Relaxed structures: CaSi on BP(110)

The contact is strained to fit the semiconductor's face, in one or more orientations, and the learned potential PET-MAD chose the terminations. DFT then relaxed each cell, with the semiconductor's middle held.

A periodic cell with two interfaces (B37Ca16P40Si12), relaxed in r2SCAN:
105
Lattice="3.2046 4.532 0 -6.4092 4.532 0 -0.6314 -1.9757 36.4012" pbc="T T T"
B -1.602 2.266 0.801
B 1.602 2.266 0.801
P -3.205 3.399 0.801
P 0 3.399 0.801
B -1.602 6.798 0.801
P -3.205 7.931 0.801
B 0 0 2.403
P -1.602 1.133 2.403
B -3.205 4.532 2.403
B 0 4.532 2.403
P -4.807 5.665 2.403
P -1.602 5.665 2.403
B -1.602 2.266 4.006
B 1.602 2.266 4.006
P -3.205 3.399 4.006
P 0 3.399 4.006
B -1.602 6.798 4.006
P -3.205 7.931 4.006
B 0.012 0.008 5.6
P -1.599 1.124 5.603
B -3.218 4.533 5.59
B 0.001 4.52 5.643
P -4.797 5.682 5.614
P -1.611 5.657 5.603
B -1.623 2.275 7.18
B 1.647 2.278 7.239
P -3.219 3.379 7.159
B -1.608 6.767 7.21
P -3.195 7.988 7.218
P 0.011 3.364 7.275
B 0.01 0.176 8.789
P -1.73 1.209 8.79
B -3.184 4.401 8.803
P -1.613 5.552 8.797
B 0.024 4.458 8.93
P -4.721 5.693 8.863
P -2.966 2.964 10.232
B -1.632 6.771 10.275
P -3.054 8.139 10.326
B -4.454 6.839 10.484
P 0.356 3.551 10.862
P -2.967 5.946 11.656
Ca -1.178 1.389 11.838
Ca -4.48 3.744 12.494
Ca -1.145 4.839 13.375
Ca 1.922 2.771 13.48
Si 0.387 0.48 14.711
Si -2.768 2.659 14.679
Si -1.973 0.472 15.325
Si -5.15 2.768 15.346
Ca -3.536 5.04 16.524
Ca -0.346 2.775 16.56
Ca -0.258 -0.518 17.682
Ca -3.47 1.752 17.685
Si 1.364 1.775 18.96
Si -1.847 4.043 18.957
Si -1.006 1.822 19.533
Si -4.214 4.094 19.537
Ca 0.622 4.127 20.791
Ca -2.588 6.389 20.803
Ca -2.517 3.115 21.927
Ca 0.715 0.83 21.952
Si 2.344 3.117 23.203
Si -0.898 5.419 23.197
Si -0.052 3.201 23.669
Si -3.248 5.419 23.757
Ca -1.657 0.983 25.029
Ca -4.786 3.131 25.314
Ca 1.58 2.368 26.088
Ca -1.414 4.07 26.437
P -3.403 1.773 27.373
B -2.12 0.268 27.51
P -0.512 1.346 27.584
B -5.321 4.746 27.631
P -3.511 5.466 27.882
B -0.633 2.6 29.129
P 0.997 3.678 29.111
B -3.818 2.542 29.184
P -5.434 3.619 29.177
B -3.786 6.996 29.191
P -2.338 3.758 29.272
B -2.217 0.265 30.766
P -3.818 1.406 30.779
P -0.644 1.443 30.767
B -5.447 4.805 30.773
B -2.234 4.858 30.842
P -3.846 5.952 30.828
B -3.836 2.556 32.395
B -0.631 2.556 32.395
P -5.438 3.689 32.395
P -2.234 3.689 32.395
P 0.971 3.689 32.395
B -3.836 7.088 32.395
B -2.234 0.29 33.998
P -3.836 1.423 33.998
P -0.631 1.423 33.998
B -5.438 4.822 33.998
B -2.234 4.822 33.998
P -3.836 5.955 33.998
B -3.836 2.556 35.6
B -0.631 2.556 35.6
P -5.438 3.689 35.6
P -2.234 3.689 35.6
P 0.971 3.689 35.6
B -3.836 7.088 35.6
